Relaxed structures from a DFT study of the coincidence interface of Mo(110) with Ta-terminated WC-type TaN(0001)

They can include metastable forms and reference structures, such as a clean host or a free molecule. Learned potentials proposed many of the starting structures, and made any amorphous part.

A periodic cell (Mo89N42Ta56), relaxed in r2SCAN with the first 43 atoms held:
187
Lattice="0 7.7175 0 -13.6428 0 0 -0.8689 -1.413 24.5561" pbc="T T T"
Mo -4.45 2.19 1.18
Mo -12.664 2.267 1.216
Mo -7.195 2.326 1.163
Mo -9.924 2.387 1.23
Mo -2.653 4.745 1.247
Mo -13.579 4.825 1.222
Mo -5.362 4.802 1.166
Mo -8.111 4.941 1.173
Mo -3.547 7.313 1.209
Mo -11.745 7.447 1.241
Mo -6.278 7.423 1.162
Mo -9.021 7.538 1.197
Mo -1.757 2.197 1.268
Mo -10.827 4.925 1.254
Mo -0.852 7.374 1.254
N -7.772 -1.166 21.925
N -10.701 -0.665 21.946
N -13.642 -0.034 21.919
N -2.921 0.583 21.912
N -5.828 1.098 21.919
N -8.746 1.564 21.933
N -11.68 2.103 21.944
N -0.977 2.755 21.912
N -3.888 3.339 21.915
N -6.8 3.825 21.921
N -9.723 4.302 21.941
N -12.661 4.889 21.934
N -1.952 5.533 21.912
N -4.857 6.082 21.918
Ta -3.247 -0.995 23.395
Ta -6.16 -0.541 23.399
Ta -9.056 -0.163 23.405
Ta -11.999 0.39 23.391
Ta -1.297 1.132 23.378
Ta -4.219 1.757 23.4
Ta -7.124 2.152 23.399
Ta -10.029 2.562 23.408
Ta -12.984 3.204 23.385
Ta -2.275 3.939 23.386
Ta -5.192 4.477 23.4
Ta -8.088 4.848 23.401
Ta -11.01 5.319 23.403
Ta -13.963 6.031 23.38
Mo -8.112 1.028 3.423
Mo -5.392 1 3.409
Mo -2.661 0.981 3.446
Mo -9.016 3.602 3.431
Mo -6.3 3.583 3.401
Mo -3.575 3.558 3.437
Mo -4.487 6.138 3.419
Mo -9.929 6.177 3.446
Mo -7.206 6.165 3.406
Mo -13.567 1.001 3.487
Mo -10.841 1.032 3.457
Mo -11.753 3.597 3.476
Mo -0.83 3.562 3.471
Mo -1.744 6.127 3.458
Mo -12.662 6.161 3.488
Mo -11.754 -0.259 5.69
Mo -9.03 -0.251 5.676
Mo -6.316 -0.265 5.658
Mo -3.581 -0.281 5.663
Mo -0.848 -0.266 5.688
Mo -12.666 2.311 5.693
Mo -9.94 2.324 5.69
Mo -7.222 2.314 5.662
Mo -4.498 2.297 5.651
Mo -1.763 2.301 5.679
Mo -13.578 4.88 5.695
Mo -10.841 4.891 5.688
Mo -8.129 4.89 5.668
Mo -5.407 4.875 5.653
Mo -2.675 4.869 5.667
Mo -13.58 1.04 7.918
Mo -10.856 1.048 7.934
Mo -8.137 1.042 7.932
Mo -5.412 1.025 7.906
Mo -2.683 1.038 7.895
Mo -11.773 3.613 7.945
Mo -9.046 3.618 7.944
Mo -6.319 3.602 7.916
Mo -3.585 3.603 7.9
Mo -0.852 3.611 7.904
Mo -12.674 6.186 7.925
Mo -9.962 6.195 7.947
Mo -7.228 6.178 7.924
Mo -4.502 6.175 7.9
Mo -1.758 6.184 7.909
Mo -3.581 -0.273 10.112
Mo -0.871 -0.219 10.119
Mo -4.497 2.304 10.119
Mo -1.74 2.315 10.118
Mo -13.598 4.946 10.137
Mo -5.416 4.876 10.132
Mo -2.678 4.883 10.091
Mo -6.317 -0.256 10.154
Mo -11.8 -0.166 10.188
Mo -9.046 -0.219 10.183
Mo -7.23 2.323 10.172
Mo -12.691 2.383 10.157
Mo -9.963 2.367 10.191
Mo -8.134 4.911 10.182
Mo -10.865 4.959 10.183
Mo -5.378 0.94 12.35
Mo -2.691 1.028 12.338
Mo -3.592 3.55 12.289
Mo -0.836 3.63 12.338
Mo -4.495 6.085 12.311
Mo -8.138 1.054 12.407
Mo -10.902 1.208 12.382
Mo -6.288 3.527 12.381
Mo -9.04 3.685 12.414
Mo -11.801 3.794 12.375
Mo -7.208 6.15 12.399
Mo -1.782 6.188 12.352
Mo -9.977 6.308 12.408
Mo -12.718 6.443 12.357
Ta -6.15 -0.494 14.72
Ta -9.057 -0.122 14.723
Ta -11.974 0.337 14.702
Ta -1.234 0.982 14.662
Ta -4.204 1.73 14.719
Ta -7.126 2.21 14.721
Ta -10.023 2.584 14.717
Ta -12.956 3.11 14.731
Ta -2.242 3.821 14.729
Ta -5.177 4.493 14.719
Ta -8.089 4.905 14.724
Ta -10.989 5.299 14.717
Ta -13.945 5.906 14.741
Ta -3.226 6.65 14.735
N -10.688 -0.668 16.185
N -13.616 -0.117 16.184
N -2.891 0.551 16.185
N -5.817 1.102 16.201
N -8.736 1.577 16.2
N -11.655 2.079 16.186
N -0.959 2.688 16.175
N -3.883 3.313 16.201
N -6.79 3.838 16.202
N -9.71 4.309 16.196
N -12.636 4.839 16.185
N -1.94 5.48 16.201
N -4.85 6.075 16.204
N -7.764 6.569 16.204
Ta -6.151 -0.575 17.617
Ta -9.074 -0.071 17.618
Ta -11.997 0.461 17.607
Ta -1.276 1.051 17.594
Ta -4.201 1.637 17.612
Ta -7.124 2.166 17.617
Ta -10.048 2.672 17.616
Ta -12.971 3.223 17.61
Ta -2.255 3.824 17.611
Ta -5.178 4.393 17.616
Ta -8.099 4.907 17.619
Ta -11.023 5.422 17.613
Ta -13.948 5.994 17.614
Ta -3.229 6.595 17.615
N -0.958 2.712 19.05
N -10.7 -0.631 19.061
N -13.626 -0.055 19.051
N -2.903 0.534 19.051
N -5.826 1.077 19.06
N -8.749 1.587 19.064
N -11.674 2.127 19.058
N -3.88 3.293 19.056
N -6.8 3.82 19.062
N -9.725 4.334 19.064
N -12.649 4.892 19.057
N -1.933 5.484 19.056
N -4.854 6.047 19.059
N -7.775 6.562 19.063
Ta -3.236 -1.107 20.499
Ta -6.157 -0.576 20.503
Ta -9.081 -0.074 20.508
Ta -12.005 0.477 20.503
Ta -1.287 1.077 20.492
Ta -4.21 1.649 20.5
Ta -7.13 2.164 20.504
Ta -10.056 2.674 20.51
Ta -12.98 3.248 20.501
Ta -2.262 3.846 20.496
Ta -5.184 4.398 20.502
Ta -8.105 4.902 20.507
Ta -11.03 5.43 20.508
Ta -13.955 6.022 20.499

A periodic cell (Mo89N42Ta56), relaxed in r2SCAN with the first 43 atoms held:
187
Lattice="0 7.7175 0 -13.6428 0 0 -0.8689 -1.413 24.5561" pbc="T T T"
Mo -4.45 2.19 1.18
Mo -12.664 2.267 1.216
Mo -7.195 2.326 1.163
Mo -9.924 2.387 1.23
Mo -2.653 4.745 1.247
Mo -13.579 4.825 1.222
Mo -5.362 4.802 1.166
Mo -8.111 4.941 1.173
Mo -3.547 7.313 1.209
Mo -11.745 7.447 1.241
Mo -6.278 7.423 1.162
Mo -9.021 7.538 1.197
Mo -1.757 2.197 1.268
Mo -10.827 4.925 1.254
Mo -0.852 7.374 1.254
N -7.772 -1.166 21.925
N -10.701 -0.665 21.946
N -13.642 -0.034 21.919
N -2.921 0.583 21.912
N -5.828 1.098 21.919
N -8.746 1.564 21.933
N -11.68 2.103 21.944
N -0.977 2.755 21.912
N -3.888 3.339 21.915
N -6.8 3.825 21.921
N -9.723 4.302 21.941
N -12.661 4.889 21.934
N -1.952 5.533 21.912
N -4.857 6.082 21.918
Ta -3.247 -0.995 23.395
Ta -6.16 -0.541 23.399
Ta -9.056 -0.163 23.405
Ta -11.999 0.39 23.391
Ta -1.297 1.132 23.378
Ta -4.219 1.757 23.4
Ta -7.124 2.152 23.399
Ta -10.029 2.562 23.408
Ta -12.984 3.204 23.385
Ta -2.275 3.939 23.386
Ta -5.192 4.477 23.4
Ta -8.088 4.848 23.401
Ta -11.01 5.319 23.403
Ta -13.963 6.031 23.38
Mo -8.102 1 3.417
Mo -5.387 0.973 3.409
Mo -3.571 3.528 3.437
Mo -9.008 3.575 3.432
Mo -6.29 3.555 3.4
Mo -9.921 6.148 3.439
Mo -7.196 6.137 3.408
Mo -4.479 6.108 3.42
Mo -13.561 0.969 3.484
Mo -10.834 0.999 3.452
Mo -2.656 0.952 3.451
Mo -0.827 3.531 3.472
Mo -11.744 3.564 3.469
Mo -12.655 6.125 3.488
Mo -1.742 6.099 3.456
Mo -11.736 -0.319 5.687
Mo -9.015 -0.31 5.672
Mo -6.297 -0.319 5.654
Mo -12.651 2.249 5.683
Mo -4.482 2.245 5.66
Mo -1.752 2.242 5.678
Mo -9.922 2.26 5.681
Mo -7.208 2.26 5.665
Mo -13.568 4.819 5.681
Mo -10.827 4.826 5.69
Mo -8.108 4.834 5.663
Mo -5.393 4.822 5.657
Mo -2.662 4.812 5.67
Mo -3.574 7.385 5.663
Mo -0.833 7.387 5.688
Mo -5.394 0.942 7.916
Mo -2.663 0.944 7.902
Mo -13.563 0.951 7.905
Mo -10.829 0.955 7.928
Mo -8.11 0.952 7.919
Mo -11.742 3.528 7.911
Mo -9.025 3.518 7.942
Mo -6.302 3.518 7.925
Mo -3.572 3.514 7.904
Mo -0.825 3.519 7.911
Mo -12.639 6.1 7.919
Mo -9.924 6.1 7.927
Mo -7.218 6.094 7.932
Mo -4.482 6.083 7.907
Mo -1.749 6.093 7.903
Mo -3.562 -0.373 10.127
Mo -0.823 -0.364 10.1
Mo -11.749 -0.329 10.148
Mo -12.627 2.222 10.149
Mo -4.483 2.201 10.135
Mo -1.728 2.201 10.107
Mo -13.564 4.792 10.099
Mo -5.388 4.779 10.147
Mo -2.649 4.767 10.12
Mo -6.297 -0.356 10.158
Mo -9.037 -0.311 10.194
Mo -9.93 2.247 10.165
Mo -7.212 2.224 10.184
Mo -10.829 4.815 10.16
Mo -8.104 4.813 10.178
Mo -2.657 0.859 12.292
Mo -3.557 3.398 12.313
Mo -11.695 3.551 12.333
Mo -4.461 5.973 12.345
Mo -1.748 6.026 12.323
Mo -12.628 6.094 12.327
Mo -5.374 0.839 12.373
Mo -13.538 0.897 12.379
Mo -8.128 0.966 12.402
Mo -6.267 3.449 12.397
Mo -0.814 3.47 12.357
Mo -9.034 3.569 12.399
Mo -7.197 6.064 12.404
Mo -9.926 6.227 12.373
Ta -6.178 -0.515 14.725
Ta -9.071 -0.119 14.721
Ta -11.972 0.446 14.657
Ta -1.309 1.145 14.73
Ta -4.235 1.777 14.718
Ta -7.148 2.179 14.717
Ta -10.054 2.616 14.716
Ta -12.983 3.223 14.741
Ta -2.284 3.945 14.735
Ta -5.208 4.505 14.722
Ta -8.105 4.875 14.723
Ta -11.023 5.382 14.717
Ta -13.966 6.058 14.739
Ta -3.258 6.735 14.725
N -10.713 -0.641 16.173
N -13.627 -0.01 16.179
N -2.925 0.598 16.205
N -5.837 1.115 16.201
N -8.754 1.593 16.191
N -11.691 2.137 16.18
N -0.983 2.767 16.204
N -3.897 3.354 16.205
N -6.811 3.845 16.201
N -9.732 4.328 16.184
N -12.665 4.914 16.187
N -1.954 5.551 16.203
N -4.866 6.1 16.205
N -7.783 6.574 16.202
Ta -6.168 -0.559 17.618
Ta -9.091 -0.052 17.614
Ta -12.01 0.502 17.597
Ta -1.293 1.1 17.614
Ta -4.22 1.667 17.615
Ta -7.141 2.181 17.615
Ta -10.064 2.696 17.611
Ta -12.988 3.273 17.615
Ta -2.271 3.869 17.618
Ta -5.194 4.415 17.617
Ta -8.116 4.922 17.616
Ta -11.039 5.455 17.611
Ta -13.961 6.048 17.613
Ta -3.245 6.631 17.617
N -10.713 -0.609 19.058
N -13.632 -0.024 19.054
N -2.917 0.559 19.058
N -5.838 1.091 19.06
N -8.762 1.602 19.061
N -11.686 2.151 19.057
N -0.967 2.746 19.057
N -3.892 3.314 19.059
N -6.812 3.833 19.061
N -9.737 4.351 19.062
N -12.661 4.922 19.059
N -1.942 5.515 19.058
N -4.865 6.064 19.06
N -7.787 6.575 19.062
Ta -3.242 -1.095 20.501
Ta -6.163 -0.568 20.504
Ta -9.087 -0.065 20.507
Ta -12.01 0.49 20.501
Ta -1.293 1.092 20.496
Ta -4.216 1.66 20.502
Ta -7.137 2.171 20.504
Ta -10.062 2.684 20.508
Ta -12.985 3.262 20.502
Ta -2.268 3.861 20.499
Ta -5.19 4.407 20.503
Ta -8.112 4.91 20.506
Ta -11.036 5.442 20.507
Ta -13.96 6.037 20.499

A periodic cell (Mo89N42Ta56), relaxed in r2SCAN with the first 43 atoms held:
187
Lattice="0 7.7175 0 -13.6428 0 0 -0.8689 -1.413 24.5561" pbc="T T T"
Mo -4.45 2.19 1.18
Mo -12.664 2.267 1.216
Mo -7.195 2.326 1.163
Mo -9.924 2.387 1.23
Mo -2.653 4.745 1.247
Mo -13.579 4.825 1.222
Mo -5.362 4.802 1.166
Mo -8.111 4.941 1.173
Mo -3.547 7.313 1.209
Mo -11.745 7.447 1.241
Mo -6.278 7.423 1.162
Mo -9.021 7.538 1.197
Mo -1.757 2.197 1.268
Mo -10.827 4.925 1.254
Mo -0.852 7.374 1.254
N -7.772 -1.166 21.925
N -10.701 -0.665 21.946
N -13.642 -0.034 21.919
N -2.921 0.583 21.912
N -5.828 1.098 21.919
N -8.746 1.564 21.933
N -11.68 2.103 21.944
N -0.977 2.755 21.912
N -3.888 3.339 21.915
N -6.8 3.825 21.921
N -9.723 4.302 21.941
N -12.661 4.889 21.934
N -1.952 5.533 21.912
N -4.857 6.082 21.918
Ta -3.247 -0.995 23.395
Ta -6.16 -0.541 23.399
Ta -9.056 -0.163 23.405
Ta -11.999 0.39 23.391
Ta -1.297 1.132 23.378
Ta -4.219 1.757 23.4
Ta -7.124 2.152 23.399
Ta -10.029 2.562 23.408
Ta -12.984 3.204 23.385
Ta -2.275 3.939 23.386
Ta -5.192 4.477 23.4
Ta -8.088 4.848 23.401
Ta -11.01 5.319 23.403
Ta -13.963 6.031 23.38
Mo -8.105 1.017 3.417
Mo -5.383 0.989 3.409
Mo -9.012 3.595 3.431
Mo -6.294 3.573 3.4
Mo -3.572 3.551 3.436
Mo -4.481 6.128 3.42
Mo -9.925 6.169 3.44
Mo -7.198 6.156 3.404
Mo -13.564 0.992 3.485
Mo -10.837 1.024 3.454
Mo -2.655 0.975 3.452
Mo -11.753 3.589 3.475
Mo -0.831 3.552 3.475
Mo -1.741 6.121 3.463
Mo -12.656 6.151 3.488
Mo -11.752 -0.278 5.689
Mo -9.018 -0.271 5.671
Mo -6.301 -0.277 5.659
Mo -3.567 -0.283 5.674
Mo -0.842 -0.286 5.688
Mo -12.657 2.294 5.684
Mo -9.928 2.303 5.68
Mo -7.207 2.298 5.657
Mo -4.486 2.286 5.652
Mo -1.756 2.286 5.686
Mo -13.579 4.855 5.699
Mo -10.835 4.87 5.689
Mo -8.117 4.876 5.662
Mo -5.387 4.862 5.657
Mo -2.666 4.857 5.673
Mo -13.588 1.032 7.931
Mo -10.841 1.023 7.919
Mo -8.115 1.018 7.927
Mo -5.387 1.005 7.905
Mo -2.663 1.015 7.909
Mo -11.759 3.594 7.923
Mo -9.025 3.589 7.931
Mo -6.304 3.583 7.904
Mo -3.562 3.566 7.917
Mo -0.849 3.583 7.915
Mo -4.488 6.149 7.893
Mo -12.657 6.165 7.91
Mo -9.934 6.17 7.93
Mo -7.208 6.156 7.919
Mo -1.752 6.155 7.904
Mo -6.298 -0.294 10.145
Mo -3.551 -0.283 10.101
Mo -11.762 -0.235 10.141
Mo -0.856 -0.243 10.078
Mo -12.673 2.34 10.136
Mo -4.485 2.273 10.115
Mo -2.648 4.844 10.083
Mo -13.596 4.891 10.104
Mo -5.378 4.854 10.13
Mo -9.019 -0.247 10.169
Mo -9.944 2.326 10.16
Mo -7.186 2.299 10.159
Mo -10.837 4.913 10.154
Mo -8.108 4.876 10.17
Mo -5.36 0.908 12.347
Mo -2.65 1.003 12.285
Mo -13.594 1.083 12.289
Mo -3.569 3.5 12.262
Mo -0.88 3.603 12.334
Mo -11.761 3.72 12.331
Mo -4.474 6.064 12.32
Mo -1.768 6.155 12.34
Mo -12.665 6.255 12.315
Mo -8.097 1.026 12.397
Mo -10.853 1.144 12.37
Mo -6.27 3.506 12.384
Mo -9.021 3.644 12.395
Mo -7.183 6.117 12.396
Mo -9.939 6.267 12.392
Ta -6.158 -0.499 14.718
Ta -9.052 -0.128 14.718
Ta -11.981 0.34 14.709
Ta -1.296 1.051 14.725
Ta -4.21 1.752 14.712
Ta -7.124 2.199 14.719
Ta -10.023 2.58 14.712
Ta -12.968 3.125 14.712
Ta -2.261 3.883 14.725
Ta -5.181 4.499 14.711
Ta -8.088 4.891 14.72
Ta -10.996 5.304 14.709
Ta -13.951 5.948 14.732
Ta -3.244 6.688 14.73
N -10.692 -0.668 16.177
N -13.632 -0.08 16.179
N -2.92 0.566 16.202
N -5.825 1.109 16.199
N -8.741 1.577 16.195
N -11.671 2.083 16.168
N -0.969 2.716 16.19
N -3.887 3.33 16.201
N -6.795 3.84 16.2
N -9.714 4.308 16.187
N -12.65 4.849 16.167
N -1.948 5.503 16.2
N -4.858 6.083 16.202
N -7.768 6.567 16.2
Ta -6.158 -0.571 17.615
Ta -9.08 -0.069 17.614
Ta -12.004 0.469 17.606
Ta -1.286 1.068 17.611
Ta -4.211 1.649 17.614
Ta -7.131 2.17 17.615
Ta -10.054 2.675 17.611
Ta -12.978 3.236 17.606
Ta -2.263 3.839 17.613
Ta -5.184 4.401 17.614
Ta -8.105 4.909 17.616
Ta -11.029 5.427 17.608
Ta -13.954 6.01 17.61
Ta -3.237 6.606 17.616
N -10.705 -0.628 19.057
N -13.629 -0.048 19.052
N -2.911 0.542 19.056
N -5.832 1.081 19.059
N -8.755 1.59 19.061
N -11.679 2.132 19.055
N -0.961 2.724 19.053
N -3.886 3.301 19.057
N -6.805 3.823 19.06
N -9.73 4.336 19.06
N -12.654 4.899 19.053
N -1.936 5.494 19.055
N -4.859 6.052 19.059
N -7.78 6.565 19.061
Ta -3.239 -1.103 20.5
Ta -6.16 -0.574 20.503
Ta -9.083 -0.072 20.507
Ta -12.006 0.48 20.502
Ta -1.29 1.082 20.496
Ta -4.213 1.652 20.501
Ta -7.134 2.165 20.504
Ta -10.058 2.676 20.508
Ta -12.981 3.252 20.5
Ta -2.265 3.851 20.497
Ta -5.186 4.401 20.502
Ta -8.108 4.904 20.505
Ta -11.033 5.432 20.506
Ta -13.957 6.026 20.498

A periodic cell (Mo91N42Ta56), relaxed in r2SCAN with the first 43 atoms held:
189
Lattice="0 7.7175 0 -13.6428 0 0 -0.8689 -1.413 24.5561" pbc="T T T"
Mo -4.45 2.19 1.18
Mo -12.664 2.267 1.216
Mo -7.195 2.326 1.163
Mo -9.924 2.387 1.23
Mo -2.653 4.745 1.247
Mo -13.579 4.825 1.222
Mo -5.362 4.802 1.166
Mo -8.111 4.941 1.173
Mo -3.547 7.313 1.209
Mo -11.745 7.447 1.241
Mo -6.278 7.423 1.162
Mo -9.021 7.538 1.197
Mo -1.757 2.197 1.268
Mo -10.827 4.925 1.254
Mo -0.852 7.374 1.254
N -7.772 -1.166 21.925
N -10.701 -0.665 21.946
N -13.642 -0.034 21.919
N -2.921 0.583 21.912
N -5.828 1.098 21.919
N -8.746 1.564 21.933
N -11.68 2.103 21.944
N -0.977 2.755 21.912
N -3.888 3.339 21.915
N -6.8 3.825 21.921
N -9.723 4.302 21.941
N -12.661 4.889 21.934
N -1.952 5.533 21.912
N -4.857 6.082 21.918
Ta -3.247 -0.995 23.395
Ta -6.16 -0.541 23.399
Ta -9.056 -0.163 23.405
Ta -11.999 0.39 23.391
Ta -1.297 1.132 23.378
Ta -4.219 1.757 23.4
Ta -7.124 2.152 23.399
Ta -10.029 2.562 23.408
Ta -12.984 3.204 23.385
Ta -2.275 3.939 23.386
Ta -5.192 4.477 23.4
Ta -8.088 4.848 23.401
Ta -11.01 5.319 23.403
Ta -13.963 6.031 23.38
Mo -10.835 1.016 3.433
Mo -8.1 1.012 3.396
Mo -5.385 0.982 3.386
Mo -2.656 0.962 3.433
Mo -3.568 3.537 3.419
Mo -9.008 3.589 3.409
Mo -6.287 3.564 3.383
Mo -7.197 6.149 3.385
Mo -4.477 6.117 3.404
Mo -1.739 6.109 3.441
Mo -9.918 6.163 3.419
Mo -13.563 0.987 3.47
Mo -0.828 3.545 3.455
Mo -11.746 3.58 3.451
Mo -12.656 6.143 3.471
Mo -9.015 -0.282 5.635
Mo -6.295 -0.3 5.622
Mo -3.571 -0.312 5.628
Mo -9.92 2.289 5.641
Mo -7.204 2.283 5.616
Mo -4.477 2.262 5.627
Mo -5.391 4.84 5.617
Mo -2.658 4.835 5.645
Mo -10.828 4.86 5.648
Mo -8.109 4.857 5.624
Mo -11.739 -0.288 5.651
Mo -0.84 -0.297 5.658
Mo -12.654 2.281 5.654
Mo -1.751 2.269 5.656
Mo -13.565 4.847 5.655
Mo -13.564 0.999 7.874
Mo -10.836 1.016 7.874
Mo -8.108 0.988 7.863
Mo -5.398 0.975 7.851
Mo -2.657 0.978 7.864
Mo -6.297 3.546 7.861
Mo -11.733 3.569 7.876
Mo -9.013 3.572 7.869
Mo -3.58 3.55 7.864
Mo -0.834 3.56 7.865
Mo -9.917 6.147 7.869
Mo -7.204 6.131 7.862
Mo -4.476 6.108 7.856
Mo -1.747 6.124 7.861
Mo -12.653 6.15 7.859
Mo -3.625 -0.392 10.008
Mo -13.504 4.92 10.017
Mo -8.989 -0.28 10.105
Mo -6.325 -0.328 10.091
Mo -0.833 -0.29 10.083
Mo -11.694 -0.227 10.052
Mo -4.522 2.208 10.066
Mo -1.782 2.229 10.055
Mo -12.647 2.332 10.132
Mo -9.882 2.283 10.078
Mo -7.208 2.265 10.097
Mo -8.099 4.845 10.107
Mo -5.427 4.82 10.065
Mo -2.642 4.79 10.114
Mo -10.776 4.905 10.074
Mo -2.903 0.628 12.236
Mo -3.846 3.523 12.239
Mo -13.502 0.931 12.332
Mo -5.467 0.87 12.327
Mo -10.746 1.065 12.337
Mo -11.455 3.575 12.265
Mo -4.574 6.016 12.314
Mo -1.801 6.106 12.295
Mo -12.451 6.36 12.258
Mo -8.1 0.995 12.38
Mo -6.34 3.482 12.374
Mo -8.955 3.602 12.376
Mo -7.198 6.092 12.38
Mo -9.853 6.216 12.355
Mo -13.731 4.302 12.536
Mo -1.662 2.596 12.722
Ta -6.176 -0.508 14.733
Ta -9.062 -0.137 14.727
Ta -4.203 1.764 14.69
Ta -7.135 2.184 14.735
Ta -10.032 2.578 14.733
Ta -5.212 4.495 14.736
Ta -8.108 4.881 14.732
Ta -11.051 5.311 14.704
Ta -11.985 0.387 14.757
Ta -1.289 1.021 14.827
Ta -13.01 3.134 14.788
Ta -2.29 3.986 14.796
Ta -13.961 6.045 14.792
Ta -3.277 6.696 14.761
N -10.696 -0.662 16.189
N -2.933 0.576 16.243
N -5.829 1.111 16.204
N -8.746 1.578 16.203
N -11.666 2.103 16.207
N -0.985 2.734 16.248
N -3.897 3.341 16.216
N -6.808 3.837 16.211
N -9.732 4.317 16.186
N -12.666 4.879 16.205
N -4.869 6.088 16.223
N -7.779 6.564 16.209
N -13.622 -0.043 16.254
N -1.936 5.543 16.253
Ta -6.166 -0.566 17.625
Ta -9.083 -0.065 17.623
Ta -11.997 0.483 17.636
Ta -4.221 1.659 17.621
Ta -7.136 2.173 17.624
Ta -10.055 2.685 17.625
Ta -12.981 3.251 17.642
Ta -2.268 3.853 17.645
Ta -5.194 4.407 17.628
Ta -8.112 4.912 17.623
Ta -11.032 5.436 17.62
Ta -13.953 6.027 17.649
Ta -3.246 6.618 17.641
Ta -1.293 1.081 17.658
N -10.704 -0.623 19.071
N -13.628 -0.038 19.08
N -2.921 0.551 19.075
N -5.836 1.086 19.066
N -8.757 1.593 19.069
N -11.678 2.14 19.075
N -0.965 2.736 19.08
N -3.893 3.305 19.07
N -6.811 3.827 19.068
N -9.733 4.342 19.068
N -12.653 4.908 19.075
N -1.942 5.504 19.078
N -4.866 6.057 19.07
N -7.784 6.568 19.068
Ta -3.244 -1.099 20.511
Ta -6.163 -0.571 20.508
Ta -9.083 -0.07 20.512
Ta -12.005 0.483 20.515
Ta -1.292 1.086 20.512
Ta -4.217 1.656 20.508
Ta -7.136 2.167 20.508
Ta -10.058 2.679 20.515
Ta -12.981 3.255 20.514
Ta -2.269 3.856 20.51
Ta -5.19 4.404 20.508
Ta -8.11 4.906 20.51
Ta -11.032 5.435 20.514
Ta -13.958 6.03 20.514
